Crystal record: Y3PdZn3Si2 (P-62m)

This crystal was modelled from Y3PtZn3Si2 (P-62m; itself a constructed crystal) by replacing Pt by Pd.

We optimised the atoms and lattice with plane-wave r2SCAN in our DFT code, keeping the symmetry. We then ran the hybrid HSE06 (our DFT code) on the result. For comparison we relaxed it with PBEsol (our DFT code).

Computing times, on virtual CPUs of a shared AMD EPYC server
Method | k-points | One run
r2SCAN (our DFT code) | 6×6×8 | 64 s on 1 CPU
PBEsol (our DFT code) | 6×6×8 | 37 s on 1 CPU
SCAN+rVV10 (VASP) | 6×6×8 | not given
r2SCAN+rVV10 (VASP) | 6×6×8 | not given
HSE06 (our DFT code) | 6×6×8 | 74 s on 8 CPUs
One run is the wall time to compute the 9-atom cell from scratch, at fixed geometry with those k-points, plus any analysis of its bands, orbitals and charges, which differs between methods.

The resistivity is only the part that phonons cause in a perfect, ordered crystal, by the Boltzmann equation with harmonic phonons and no thermal expansion. In tests, half of 74 compounds measured 1.1 to 2 times r2SCAN's value, or 1.2 to 2.1 times PBEsol's, in part from their defects. A quarter measured more, carbides often several times as much, and a few about a third less than was computed. The mean over directions is the inverse of the mean conductivity, and is near a polycrystal's value. HSE06 tends to make a metal's bands too wide and its moments too large, so a GGA is often nearer to measurement. The density of states is a broadened average over interpolated bands, and can be 20% or more from the value at the Fermi level itself.

The crystal is hexagonal (P-62m). Its primitive cell in POSCAR format:
Y3PdZn3Si2
1.0
6.8753 0 0
-3.4377 5.9542 0
0 0 4.2178
Si Zn Y Pd
2 3 3 1
Direct
0.3333 0.6667 0.5
0.6667 0.3333 0.5
0.7589 0 0.5
0.2411 0.2411 0.5
0 0.7589 0.5
0.4152 0 0
0.5848 0.5848 0
0 0.4152 0
0 0 0

At 0 K, r2SCAN finds no imaginary vibration in a supercell of 108 atoms.

Property | Method and value
Formation energy (eV/atom) | r2SCAN gives −0.760, PBEsol gives −0.741
Volume per atom (Å³) | r2SCAN gives 19.18, PBEsol gives 18.58
Resistivity from phonons at 300 K (mean over directions), in μΩ cm | r2SCAN gives 66.4, PBEsol gives 50.7
Bulk modulus (GPa) | PBEsol gives 95
Density of states at E_F (states/eV per atom) | r2SCAN gives 0.40, HSE06 gives 0.32, PBEsol gives 0.45

It has no band gap in r2SCAN. It has none in HSE06 either.